Relaxed point defects in Na3Mo3MgCuO12 (Ia-3)

Each is one defect in a periodic cell, named by the atoms that it adds and removes. Nearby atoms may have rearranged, and its site needn't be the most stable one. Unless it was free, the lattice is the bulk crystal's, which may come from another functional.

O in place of one Cu atom (Cu3Mg4Mo12Na12O49, charge -1), loosely relaxed in r2SCAN:
80
Lattice="6.3743 6.3743 -6.3743 6.3743 6.3743 6.3743 6.3743 -6.3743 -6.3743" pbc="T T T"
O 12.305 0.698 -10.841
Mo 11.224 0.039 -9.578
O 14.047 3.188 -9.4
O 11.43 3.783 -8.952
O 10.139 1.251 -8.894
O 14.016 1.928 -8.63
Mo 12.763 3.232 -7.943
O 8.885 3.737 -7.579
O 8.321 -0.369 -7.106
O 7.043 -4.45 -6.863
O 12.134 1.977 -6.798
O 13.364 4.487 -6.848
Mo 9.579 -1.501 -6.495
Na 15.972 4.702 -6.521
Mg 6.394 -6.353 -6.376
Mg 6.402 0.012 -6.378
Na 9.602 1.665 -6.383
Mo 9.56 4.837 -6.377
O 6.991 1.956 -5.933
O 10.833 -0.447 -5.754
O 14.676 6.846 -5.781
O 8.288 5.909 -5.721
O 8.856 -2.586 -5.371
O 15.235 2.602 -5.115
O 10.242 3.783 -5.138
Na 6.297 -3.124 -4.841
Mo 6.352 3.22 -4.846
Na 12.784 3.181 -4.755
O 6.905 -0.635 -4.437
O 13.193 0.606 -4.435
O 12.35 5.7 -4.444
O 8.972 1.357 -3.929
O 16.516 5.206 -3.896
O 10.13 7.454 -3.929
O 5.11 2.555 -3.785
O 7.564 3.884 -3.751
O 14.013 8.863 -3.756
Na 11.108 -0.11 -3.254
Na 4.73 0.058 -3.185
Mo 7.93 0.135 -3.181
Cu 9.597 3.193 -3.213
Cu 15.939 3.21 -3.229
Na 8.064 6.225 -3.232
Mo 11.214 6.32 -3.199
Na 14.403 6.414 -3.198
Cu 15.9 9.542 -3.157
O 11.583 2.526 -2.673
O 14.035 3.868 -2.639
O 2.638 1.217 -2.546
O 10.148 5.073 -2.52
O 9.054 -0.919 -2.389
O 6.761 0.755 -1.961
O 5.937 5.751 -1.947
O 12.262 7.027 -1.929
Na 6.314 3.22 -1.654
Na 12.585 9.505 -1.662
Mo 12.794 3.191 -1.582
O 8.933 2.609 -1.291
O 3.909 3.808 -1.349
O 10.286 8.931 -1.106
O 4.437 -0.435 -0.653
O 10.873 0.491 -0.639
O 12.141 4.453 -0.488
O 8.369 6.691 -0.522
Mg 6.357 0.05 -0.009
Mo 9.579 1.555 -0.033
Na 9.564 4.713 -0.004
Mg 6.392 6.383 -0.008
Mo 9.58 7.869 0.072
Na 3.205 1.684 0.17
O 7.055 4.41 0.41
O 12.089 10.859 0.439
O 5.684 1.938 0.492
O 10.863 6.806 0.74
O 10.22 2.656 1.19
Mo 6.409 3.192 1.55
O 8.999 5.114 2.536
O 5.275 3.94 2.627
Mo 7.928 6.356 3.192
O 6.859 5.73 4.476

O in place of one Cu atom (Cu3Mg4Mo12Na12O49, charge -3), loosely relaxed in r2SCAN:
80
Lattice="6.3743 6.3743 -6.3743 6.3743 6.3743 6.3743 6.3743 -6.3743 -6.3743" pbc="T T T"
O 12.293 0.364 -10.96
O 10.152 -1.101 -10.081
Cu 9.621 -3.083 -9.587
Mo 11.302 0.143 -9.494
O 13.941 2.19 -9.547
O 10.101 1.333 -8.89
O 12.67 1.854 -8.926
Mo 12.221 3.349 -7.723
O 8.855 3.689 -7.574
O 8.367 -0.415 -7.072
O 7.033 -4.474 -6.884
O 13.322 4.463 -6.774
Na 15.728 4.689 -6.593
O 11.913 1.983 -6.488
Mo 9.586 -1.579 -6.433
Mg 6.418 0.039 -6.392
Mg 12.715 0.117 -6.386
Mo 9.714 4.732 -6.426
Na 9.596 1.628 -6.283
O 7.067 1.925 -5.86
O 8.395 5.895 -5.866
O 14.75 6.828 -5.801
O 10.846 -0.573 -5.661
O 8.814 -2.606 -5.285
O 15.31 2.688 -5.127
O 10.18 3.788 -5.01
Mo 6.391 3.222 -4.836
Na 6.413 -2.984 -4.661
Na 12.815 3.201 -4.714
O 6.9 -0.587 -4.497
O 13.218 0.653 -4.429
O 12.402 5.724 -4.385
O 10.254 7.548 -3.959
O 9.049 1.26 -3.851
O 5.142 2.561 -3.776
O 14.155 8.893 -3.827
O 7.579 3.91 -3.723
Na 8.098 6.386 -3.432
Cu 3.305 -3.121 -3.18
Na 11.118 -0.211 -3.223
Mo 7.945 0.044 -3.194
Cu 9.563 3.244 -3.158
Mo 11.274 6.402 -3.174
Na 14.511 6.469 -3.173
Na 4.754 0.093 -3.113
O 5.099 -2.187 -2.776
O 2.677 1.23 -2.571
O 11.563 2.589 -2.635
O 14.045 3.856 -2.618
O 8.998 -1.132 -2.477
O 10.163 5.21 -2.468
O 6.84 0.727 -1.957
O 12.355 7.116 -1.923
O 5.85 5.668 -1.832
Na 12.735 9.561 -1.657
Na 6.315 3.269 -1.643
Mo 12.8 3.209 -1.55
O 8.972 2.644 -1.268
O 3.888 3.659 -1.244
O 10.263 8.998 -1.194
O 10.884 0.437 -0.761
O 4.469 -0.305 -0.604
O 8.28 6.9 -0.633
O 12.173 4.49 -0.462
Mg 0.088 -0.055 -0.059
Mo 9.655 1.531 -0.069
Mg 6.389 0.013 -0.007
Na 9.579 4.762 -0.031
Mo 9.561 7.962 0.002
Na 3.193 1.594 0.128
O 7.122 4.486 0.405
O 12.123 10.768 0.363
O 5.826 1.968 0.465
O 10.828 6.841 0.623
O 10.372 2.591 1.138
Mo 6.521 3.227 1.528
O 8.989 5.142 2.459
O 5.377 3.901 2.651
Mo 7.955 6.376 3.174
O 6.869 5.7 4.422

O in place of one Cu atom (Cu3Mg4Mo12Na12O49, charge -2, atomic moments summing to 0.9 μB), loosely relaxed in r2SCAN:
80
Lattice="6.3743 6.3743 -6.3743 6.3743 6.3743 6.3743 6.3743 -6.3743 -6.3743" pbc="T T T"
O 12.244 0.493 -10.978
O 10.125 -1.129 -10.115
Mo 11.27 0.091 -9.538
O 13.853 2.635 -9.42
O 10.185 1.371 -8.966
O 13.167 1.5 -8.766
Mo 12.639 3.157 -7.852
O 8.962 3.762 -7.559
O 8.389 -0.358 -7.134
O 6.993 -4.473 -6.89
O 13.406 4.443 -6.802
O 11.953 1.991 -6.577
Na 15.826 4.695 -6.586
Mo 9.575 -1.538 -6.456
Mg 6.442 0.063 -6.42
Mg 12.722 0.077 -6.359
Mg 12.803 6.351 -6.375
Na 9.613 1.683 -6.329
Mo 9.584 4.877 -6.349
O 7.057 1.981 -5.92
O 8.273 5.959 -5.794
O 14.749 6.851 -5.77
O 10.821 -0.533 -5.66
O 8.755 -2.555 -5.332
O 15.32 2.64 -5.047
O 10.185 3.879 -5.028
Na 6.28 -2.957 -4.768
Mo 6.372 3.237 -4.848
Na 12.826 3.207 -4.737
O 6.892 -0.566 -4.511
O 13.221 0.636 -4.396
O 12.401 5.697 -4.388
O 10.183 7.472 -3.99
O 9.01 1.31 -3.858
O 5.16 2.554 -3.763
O 7.568 3.958 -3.765
O 14.126 8.917 -3.781
Na 8.106 6.37 -3.414
Cu 3.309 -3.09 -3.176
Na 11.1 -0.196 -3.248
Mo 7.936 0.061 -3.205
Cu 3.261 3.23 -3.171
Cu 9.557 3.238 -3.166
Mo 11.25 6.368 -3.19
Na 14.483 6.498 -3.211
Na 4.775 -0.056 -3.148
O 5.184 -2.355 -2.689
O 11.554 2.611 -2.668
O 14.07 3.828 -2.625
O 8.998 -1.123 -2.516
O 2.672 1.167 -2.48
O 10.159 5.175 -2.461
O 12.307 7.124 -1.95
O 6.821 0.686 -1.946
O 5.804 5.667 -1.833
Na 12.587 9.551 -1.671
Na 6.32 3.243 -1.643
Mo 12.796 3.212 -1.577
O 8.899 2.644 -1.286
O 3.89 3.67 -1.235
O 10.236 8.973 -1.145
O 10.836 0.462 -0.794
O 4.477 -0.397 -0.587
O 12.194 4.518 -0.507
O 8.338 6.822 -0.506
Mo 9.618 1.562 -0.085
Na 9.555 4.765 -0.024
Na 3.194 1.693 0.101
Mo 9.597 7.927 0.087
O 7.077 4.465 0.425
O 12.055 10.804 0.393
O 5.821 1.914 0.482
O 10.892 6.832 0.681
O 10.333 2.661 1.088
Mo 6.485 3.195 1.541
O 9.03 5.133 2.489
O 5.303 3.865 2.624
Mo 7.956 6.343 3.203
O 6.858 5.653 4.439
Mg 6.352 6.352 6.291

O in place of one Mg atom (Cu4Mg3Mo12Na12O49, charge -2), loosely relaxed in r2SCAN:
80
Lattice="6.3743 6.3743 -6.3743 6.3743 6.3743 6.3743 6.3743 -6.3743 -6.3743" pbc="T T T"
O 12.269 0.729 -10.56
Mo 11.188 -0.045 -9.439
O 14.018 2.516 -9.038
O 10.047 1.133 -8.764
Mo 12.786 3.172 -7.969
O 8.888 3.782 -7.657
O 7.074 -4.28 -6.969
O 8.291 -0.527 -6.987
O 12.152 1.877 -6.918
O 13.431 4.413 -6.843
Mo 9.557 -1.617 -6.357
Mg 6.411 0.006 -6.355
Mg 12.758 0.016 -6.354
Na 9.543 1.609 -6.396
Mo 9.684 4.79 -6.429
Mg 12.752 6.368 -6.359
Na 16.039 4.671 -6.14
O 7.127 1.888 -5.943
O 10.805 -0.514 -5.69
O 8.568 5.833 -5.594
O 14.61 6.829 -5.541
O 10.386 3.617 -5.304
O 8.883 -2.724 -5.168
O 15.347 2.63 -5.075
Na 6.344 -3.419 -4.823
Na 12.745 3.178 -4.771
Mo 6.462 3.06 -4.746
O 13.229 0.768 -4.487
O 12.18 5.727 -4.493
O 6.876 -0.553 -4.382
O 9.052 1.261 -3.892
O 16.523 5.103 -3.824
O 10.074 7.63 -3.805
O 7.702 3.83 -3.716
O 14.042 8.943 -3.689
O 5.308 2.356 -3.596
Na 11.218 -0.138 -3.292
Cu 9.628 3.194 -3.287
Na 7.963 6.24 -3.319
Cu 3.228 -3.176 -3.179
Na 4.809 0.014 -3.159
Mo 11.146 6.375 -3.189
Cu 9.551 9.504 -3.198
Mo 8.043 0.009 -3.148
Cu 3.223 3.162 -3.148
Na 14.383 6.37 -3.133
O 5.161 -2.559 -2.669
O 9.068 -1.348 -2.684
O 11.528 2.686 -2.733
O 13.968 4.006 -2.703
O 2.636 1.24 -2.471
O 10.066 5.137 -2.536
O 12.286 6.986 -1.951
O 7.012 0.612 -1.815
O 5.922 5.623 -1.832
Na 6.391 3.199 -1.569
Mo 12.746 3.322 -1.613
O 10.092 0.866 -1.53
Na 12.822 9.735 -1.532
O 3.844 3.701 -1.236
O 10.204 9.031 -1.214
O 4.531 -0.458 -0.755
O 8.581 2.839 -0.777
O 8.342 6.835 -0.598
O 10.778 0.216 -0.371
O 12.068 4.512 -0.439
Na 2.978 1.559 -0.087
Mo 9.599 7.944 0.025
Mo 9.418 1.582 0.124
Na 9.631 4.776 0.063
O 5.768 1.947 0.507
O 6.948 4.559 0.648
O 10.907 6.899 0.634
O 12.012 10.577 0.621
O 10.312 2.571 1.282
Mo 6.388 3.193 1.632
O 9.148 5.273 2.385
O 5.122 3.761 2.718
Mo 7.982 6.41 3.089
O 6.909 5.577 4.173

O in place of one Mg atom (Cu4Mg3Mo12Na12O49, charge -4), loosely relaxed in r2SCAN:
80
Lattice="6.3743 6.3743 -6.3743 6.3743 6.3743 6.3743 6.3743 -6.3743 -6.3743" pbc="T T T"
O 12.179 0.745 -10.559
Cu 9.546 3.117 -9.486
Mo 11.182 -0.09 -9.404
O 14 2.476 -9.089
O 10.042 1.028 -8.639
Mo 12.794 3.136 -8.005
O 8.92 3.734 -7.569
O 13.464 4.418 -6.952
O 7.17 -4.212 -6.864
O 8.272 -0.608 -6.887
O 12.204 1.873 -6.881
Mo 9.728 4.766 -6.373
Mg 12.809 6.356 -6.36
Mo 9.624 -1.624 -6.317
Mg 6.417 -0.022 -6.273
Na 9.509 1.594 -6.308
Na 16.004 4.864 -6.094
O 7.129 1.889 -6.004
O 10.85 -0.472 -5.684
O 8.659 5.895 -5.579
O 14.602 6.734 -5.467
O 9.065 -2.84 -5.187
O 10.429 3.608 -5.232
O 15.309 2.697 -5.125
Na 6.068 -3.445 -4.821
Mo 6.422 3.063 -4.829
Na 12.722 3.146 -4.721
O 13.251 0.755 -4.453
O 12.167 5.697 -4.515
O 6.883 -0.451 -4.299
O 8.976 1.406 -3.935
O 7.62 3.953 -3.879
O 16.538 5.044 -3.791
O 10.105 7.622 -3.752
O 5.311 2.382 -3.62
O 14.02 8.807 -3.488
Na 7.961 6.294 -3.367
Na 11.299 -0.269 -3.153
Cu 3.224 3.194 -3.165
Mo 11.169 6.339 -3.182
Na 14.369 6.404 -3.161
Na 4.918 0.073 -3.105
Mo 8.121 0.106 -3.069
Cu 9.53 3.159 -3.054
O 9.143 -1.333 -2.984
O 5.109 -2.659 -2.673
O 13.845 4.012 -2.695
O 10.081 5.1 -2.558
O 2.687 1.364 -2.461
O 11.512 2.5 -2.543
O 6.003 5.634 -1.851
O 12.296 6.878 -1.909
O 6.918 0.688 -1.815
Na 6.418 3.194 -1.619
Na 12.848 9.767 -1.622
Mo 12.716 3.291 -1.525
O 9.427 0.599 -1.405
O 3.918 3.792 -1.266
O 10.192 9.055 -1.281
O 8.687 3.076 -1.161
O 10.672 -0.056 -1.009
O 4.575 -0.538 -0.775
O 8.361 6.86 -0.599
O 12.012 4.49 -0.366
Na 3.073 1.568 -0.081
Mg 6.422 6.358 0.047
Mo 9.599 8.009 -0.008
Mo 9.054 1.828 0.124
Na 9.595 4.813 0.095
O 5.722 1.906 0.487
O 11.915 10.52 0.517
O 7.029 4.52 0.598
O 10.914 6.987 0.622
O 10.126 2.718 1.267
Mo 6.587 3.065 1.55
O 9.237 5.383 2.41
O 5.37 3.777 2.691
Cu 3.342 3.167 3.13
Mo 8.059 6.484 3.126
O 7.092 5.635 4.278

O in place of one Mg atom (Cu4Mg3Mo12Na12O49, charge -3, atomic moments summing to 0.9 μB), loosely relaxed in r2SCAN:
80
Lattice="6.3743 6.3743 -6.3743 6.3743 6.3743 6.3743 6.3743 -6.3743 -6.3743" pbc="T T T"
O 12.239 0.695 -10.558
O 10.161 -1.324 -10.135
Cu 9.632 3.148 -9.563
Mo 11.188 -0.075 -9.405
O 14.005 2.45 -9.044
O 10.048 1.098 -8.723
Mo 12.799 3.139 -7.964
O 8.969 3.773 -7.685
O 8.309 -0.541 -6.968
O 7.087 -4.26 -6.912
O 12.134 1.867 -6.897
O 13.459 4.369 -6.844
Mg 6.434 0.023 -6.354
Mo 9.726 4.789 -6.437
Mo 9.575 -1.626 -6.33
Na 9.544 1.615 -6.349
Mg 12.852 6.371 -6.334
Na 15.948 4.758 -6.056
O 7.134 1.931 -6.012
O 10.816 -0.523 -5.642
O 8.577 5.83 -5.639
O 14.687 6.759 -5.576
O 10.414 3.634 -5.291
O 8.901 -2.772 -5.181
O 15.361 2.64 -5.052
Na 6.233 -3.455 -4.813
Mo 6.447 3.062 -4.778
Na 12.7 3.182 -4.725
O 13.231 0.802 -4.453
O 12.227 5.714 -4.482
O 6.89 -0.496 -4.391
O 8.938 1.368 -3.963
O 7.651 3.91 -3.783
O 10.08 7.595 -3.846
O 5.338 2.329 -3.599
O 14.047 8.91 -3.615
Na 7.968 6.242 -3.388
Mo 11.166 6.363 -3.199
Na 14.399 6.381 -3.237
Cu 9.541 9.473 -3.221
Na 11.254 -0.195 -3.124
Na 4.874 0.007 -3.113
Mo 8.065 0.052 -3.141
Cu 3.226 3.151 -3.116
Cu 9.542 3.17 -3.105
O 9.06 -1.364 -2.807
O 5.182 -2.567 -2.656
O 11.514 2.629 -2.656
O 13.93 3.999 -2.687
O 10.091 5.126 -2.545
O 2.634 1.27 -2.427
O 12.288 6.99 -1.956
O 6.956 0.583 -1.834
O 5.943 5.624 -1.796
O 9.813 0.835 -1.714
Na 6.38 3.181 -1.581
Mo 12.732 3.313 -1.57
Na 12.863 9.72 -1.532
O 3.882 3.716 -1.218
O 10.167 9.04 -1.24
O 8.588 2.993 -0.982
O 4.583 -0.451 -0.726
O 10.579 0.129 -0.64
O 8.341 6.845 -0.558
O 12.059 4.532 -0.424
Na 2.973 1.555 -0.066
Mo 9.387 1.707 0.014
Mo 9.602 7.969 0.028
Na 9.634 4.79 0.076
Mg 6.389 6.385 0.061
O 5.818 1.958 0.515
O 10.931 6.939 0.605
O 11.933 10.547 0.607
O 6.998 4.579 0.737
O 10.266 2.646 1.283
Mo 6.435 3.177 1.668
O 9.218 5.368 2.361
O 5.149 3.723 2.74
Mo 8.016 6.439 3.09
O 6.983 5.537 4.16

O in place of one Mo atom (Cu4Mg4Mo11Na12O49, charge -2), loosely relaxed in r2SCAN:
80
Lattice="6.3743 6.3743 -6.3743 6.3743 6.3743 6.3743 6.3743 -6.3743 -6.3743" pbc="T T T"
O 12.18 0.584 -10.862
Mo 11.094 -0.006 -9.565
O 13.852 2.391 -9.115
O 10.054 1.256 -8.914
Mo 12.701 3.135 -8.009
O 8.899 3.74 -7.592
O 13.492 4.4 -7.068
O 8.368 -0.582 -6.868
O 6.944 -4.434 -6.828
O 12.057 1.948 -6.819
Na 9.469 1.597 -6.374
Mo 9.63 -1.657 -6.259
Mg 12.722 0.011 -6.348
Mo 9.555 4.794 -6.345
Na 15.831 4.767 -6.328
Mg 12.749 6.304 -6.311
O 8.257 5.888 -5.779
O 7.131 1.951 -5.675
O 10.856 -0.513 -5.63
O 8.989 -2.808 -5.062
O 15.292 2.628 -5.133
O 10.119 3.659 -5.112
Na 6.325 -3.19 -4.783
Mo 6.357 3.223 -4.733
Na 12.682 3.231 -4.741
O 12.561 5.425 -4.654
O 6.863 -0.659 -4.454
O 13.216 0.655 -4.424
O 9.059 1.195 -3.803
O 16.421 5.107 -3.836
O 9.913 7.387 -3.816
O 5.122 2.532 -3.664
O 7.526 3.962 -3.639
Na 4.768 0.006 -3.18
Mo 7.968 -0.037 -3.193
Na 11.128 -0.032 -3.199
Cu 9.647 3.504 -3.18
Na 7.906 6.388 -3.208
O 10.72 6.398 -3.187
Na 13.911 6.375 -3.184
Cu 9.631 9.299 -3.178
Cu 3.193 3.169 -3.142
O 5.092 -2.533 -2.696
O 11.55 2.611 -2.674
O 9.054 -1.293 -2.601
O 9.907 5.429 -2.552
O 2.655 1.212 -2.491
O 14.102 3.814 -2.53
O 6.89 0.617 -1.924
O 5.814 5.778 -1.901
O 12.562 7.337 -1.721
Na 6.372 3.189 -1.596
Mo 12.762 3.245 -1.556
Na 12.677 9.529 -1.624
O 8.983 2.79 -1.331
O 3.925 3.696 -1.157
O 10.114 9.096 -1.25
O 10.845 0.481 -0.773
O 4.44 -0.52 -0.666
O 8.251 6.872 -0.576
O 12.1 4.497 -0.47
Mo 9.63 1.636 -0.139
Na 9.651 4.824 -0.098
Mg 12.748 6.443 -0.071
Mg 12.721 -0.016 -0.029
Mo 9.56 7.953 -0.019
Na 3.302 1.532 0.13
O 6.98 4.431 0.446
O 8.372 0.573 0.493
O 5.736 1.889 0.457
O 12.085 10.787 0.456
O 10.82 6.89 0.669
O 10.306 2.659 1.129
Mo 6.409 3.133 1.55
O 7.747 2.553 2.519
O 9.028 5.161 2.499
O 5.21 3.784 2.67
Cu 9.564 3.197 3.15
Mo 7.948 6.374 3.192
O 6.851 5.71 4.437

O in place of one Mo atom (Cu4Mg4Mo11Na12O49, charge -4), loosely relaxed in r2SCAN:
80
Lattice="6.3743 6.3743 -6.3743 6.3743 6.3743 6.3743 6.3743 -6.3743 -6.3743" pbc="T T T"
O 12.161 0.498 -10.873
O 10.112 -1.352 -10.057
Mo 11.106 0.002 -9.528
O 13.77 2.303 -9.197
O 10.07 1.324 -9.014
O 12.147 -0.471 -8.169
Mo 12.71 3.154 -8.09
O 8.992 3.885 -7.66
O 13.596 4.445 -7.333
Na 8.765 1.681 -7.133
O 8.477 -0.646 -6.825
O 12.154 2.028 -6.801
O 7.009 -4.445 -6.723
Mg 6.47 0.105 -6.393
Mg 12.725 0.076 -6.293
Mo 9.589 4.804 -6.274
Mg 12.8 6.268 -6.3
Mo 9.735 -1.644 -6.117
O 8.158 5.759 -5.8
Na 15.161 4.745 -5.571
O 10.915 -0.471 -5.457
O 7.151 2.01 -5.391
O 10.094 3.539 -5.157
O 8.976 -2.757 -4.959
Na 6.445 -3.084 -4.782
O 13.096 5.147 -4.831
Na 12.4 3.121 -4.736
Mo 6.184 3.241 -4.631
O 6.911 -0.583 -4.436
O 13.243 0.715 -4.388
O 9.616 7.332 -4.12
O 10.391 6.071 -3.962
O 9.08 1.381 -3.648
O 5.002 2.382 -3.593
O 7.2 4.095 -3.483
Cu 9.743 9.12 -3.285
Na 4.802 -0.038 -3.152
Mo 7.995 0.085 -3.151
Cu 9.52 3.343 -3.212
Na 13.67 6.381 -3.186
Na 11.122 0.092 -3.138
Na 7.879 6.34 -3.144
Cu 3.242 3.081 -2.996
O 5.105 -2.454 -2.766
O 9.86 5.273 -2.801
O 9.133 -1.107 -2.615
O 11.673 2.56 -2.617
O 14.232 3.75 -2.443
O 2.623 1.164 -2.345
O 6.885 0.674 -1.859
Na 12.484 9.644 -1.608
Na 6.38 3.071 -1.52
Mo 12.868 3.209 -1.504
O 13.077 7.574 -1.517
O 10.101 8.958 -1.367
O 8.977 2.831 -1.279
O 4.069 3.643 -0.955
O 10.92 0.565 -0.802
O 8.263 6.786 -0.608
O 4.487 -0.473 -0.549
O 12.201 4.547 -0.518
Na 9.836 4.88 -0.482
Mo 9.726 1.707 -0.113
Mo 9.566 7.894 -0.076
Mg 12.686 12.658 -0.023
Na 3.162 1.543 0.054
O 6.923 4.461 0.422
O 11.965 10.715 0.443
O 10.883 6.853 0.543
O 8.485 0.682 0.583
O 5.846 1.816 0.55
O 10.475 2.775 1.081
O 8.96 8.905 1.225
Mo 6.458 3.153 1.556
O 9.058 5.255 2.446
O 7.838 2.684 2.515
O 5.209 3.736 2.665
Cu 9.643 3.317 3.061
Mo 7.943 6.373 3.22
O 6.796 5.662 4.4

O in place of one Mo atom (Cu4Mg4Mo11Na12O49, charge -1, atomic moments summing to 0.6 μB), loosely relaxed in r2SCAN:
80
Lattice="6.3743 6.3743 -6.3743 6.3743 6.3743 6.3743 6.3743 -6.3743 -6.3743" pbc="T T T"
O 12.186 0.588 -10.861
Mo 11.103 -0.006 -9.566
O 13.832 2.41 -9.083
O 10.056 1.253 -8.918
Mo 12.684 3.154 -7.978
O 8.899 3.73 -7.574
O 13.468 4.418 -7.01
O 8.359 -0.56 -6.876
O 6.946 -4.431 -6.825
O 12.039 1.953 -6.806
Mg 6.384 0.02 -6.365
Na 15.871 4.754 -6.369
Mg 12.762 6.347 -6.386
Mo 9.619 -1.644 -6.262
Mg 12.714 0.005 -6.35
Na 9.502 1.609 -6.332
Mo 9.545 4.804 -6.337
O 8.243 5.887 -5.779
O 7.106 1.929 -5.728
O 10.851 -0.516 -5.624
O 15.288 2.639 -5.154
O 8.982 -2.789 -5.058
O 10.143 3.71 -5.083
Na 6.32 -3.206 -4.769
Mo 6.34 3.204 -4.761
Na 12.675 3.154 -4.735
O 12.682 5.429 -4.642
O 6.85 -0.683 -4.439
O 13.213 0.656 -4.428
O 9.047 1.182 -3.821
O 16.422 5.113 -3.836
O 9.875 7.409 -3.831
O 5.108 2.521 -3.69
O 7.503 3.945 -3.666
Na 4.754 0.003 -3.184
Mo 7.961 -0.043 -3.192
Na 11.127 -0.035 -3.197
Cu 9.625 3.506 -3.16
Na 7.888 6.393 -3.204
O 10.678 6.415 -3.184
Na 14.13 6.372 -3.182
Cu 9.604 9.312 -3.188
Cu 3.199 3.166 -3.147
O 5.079 -2.524 -2.67
O 11.552 2.619 -2.673
O 9.042 -1.295 -2.58
O 2.655 1.208 -2.496
O 14.098 3.814 -2.547
O 9.873 5.429 -2.534
O 6.877 0.633 -1.939
O 5.82 5.776 -1.902
O 12.685 7.327 -1.728
Na 6.357 3.198 -1.611
Mo 12.768 3.243 -1.557
Na 12.687 9.598 -1.634
O 8.973 2.775 -1.332
O 10.141 9.045 -1.278
O 3.922 3.706 -1.15
O 10.839 0.484 -0.777
O 4.448 -0.505 -0.621
O 8.234 6.875 -0.577
O 12.102 4.505 -0.483
Mo 9.619 1.627 -0.136
Na 9.636 4.812 -0.094
Mg 12.713 -0.013 -0.03
Mo 9.547 7.944 -0.027
Na 3.279 1.556 0.112
O 6.976 4.424 0.439
O 12.066 10.782 0.445
O 8.361 0.55 0.497
O 5.737 1.874 0.473
O 10.822 6.876 0.627
O 10.304 2.653 1.12
Mo 6.413 3.132 1.549
O 7.74 2.549 2.536
O 9.027 5.16 2.494
O 5.213 3.776 2.669
Cu 9.568 3.2 3.15
Mo 7.947 6.372 3.188
O 6.85 5.709 4.436

O in place of one Mo atom (Cu4Mg4Mo11Na12O49, charge -3, atomic moments summing to 0.9 μB), loosely relaxed in r2SCAN:
80
Lattice="6.3743 6.3743 -6.3743 6.3743 6.3743 6.3743 6.3743 -6.3743 -6.3743" pbc="T T T"
O 12.192 0.509 -10.892
O 10.142 -1.358 -10.099
Mo 11.127 -0.007 -9.56
O 13.797 2.313 -9.206
O 10.076 1.302 -9.045
O 12.173 -0.492 -8.202
Mo 12.705 3.151 -8.104
O 9 3.806 -7.687
O 13.585 4.434 -7.324
Na 8.703 1.621 -7.23
O 8.457 -0.663 -6.866
O 6.995 -4.467 -6.777
O 12.113 2.033 -6.825
Mg 6.422 0.072 -6.404
Mo 9.569 4.801 -6.355
Mg 12.696 0.07 -6.309
Mg 12.808 6.277 -6.345
Mo 9.705 -1.667 -6.158
O 8.226 5.847 -5.85
O 10.887 -0.504 -5.496
Na 15.116 4.743 -5.533
O 7.189 1.999 -5.439
O 10.084 3.715 -5.069
O 8.952 -2.822 -5.021
Na 6.42 -3.145 -4.813
Na 12.405 3.121 -4.755
O 13.03 5.178 -4.841
Mo 6.271 3.249 -4.655
O 6.92 -0.582 -4.468
O 13.219 0.715 -4.404
O 9.801 7.313 -3.899
O 9.099 1.36 -3.658
O 5.071 2.435 -3.605
O 7.338 4.088 -3.528
O 10.653 6.292 -3.305
Na 4.804 -0.007 -3.17
Mo 8.007 0.064 -3.187
Na 11.128 0.11 -3.175
Cu 9.54 3.443 -3.181
Na 13.617 6.406 -3.201
Cu 9.589 9.217 -3.235
Na 7.899 6.356 -3.076
Cu 3.264 3.076 -3.002
O 5.111 -2.467 -2.792
O 9.121 -1.176 -2.685
O 11.648 2.583 -2.648
O 14.227 3.743 -2.462
O 9.876 5.33 -2.54
O 2.656 1.134 -2.404
O 6.901 0.65 -1.897
Na 12.392 9.629 -1.633
Na 6.378 3.125 -1.549
Mo 12.855 3.208 -1.528
O 12.986 7.558 -1.523
O 8.987 2.86 -1.309
O 10.083 8.981 -1.342
O 4.061 3.654 -1.003
O 10.913 0.558 -0.829
O 4.493 -0.507 -0.595
O 8.237 6.826 -0.575
O 12.194 4.511 -0.496
Mo 9.708 1.691 -0.165
Na 9.71 4.836 -0.133
Mo 9.561 7.903 -0.054
Mg 12.701 12.672 -0.054
Na 3.263 1.516 0.163
O 6.932 4.449 0.423
O 12.054 10.732 0.431
O 8.454 0.67 0.506
O 5.804 1.814 0.505
O 10.856 6.845 0.582
O 10.421 2.732 1.075
O 8.966 8.908 1.253
Mo 6.431 3.131 1.534
O 9.03 5.215 2.394
O 7.797 2.628 2.496
O 5.181 3.714 2.631
Cu 9.63 3.275 3.022
Mo 7.944 6.363 3.179
O 6.821 5.655 4.378
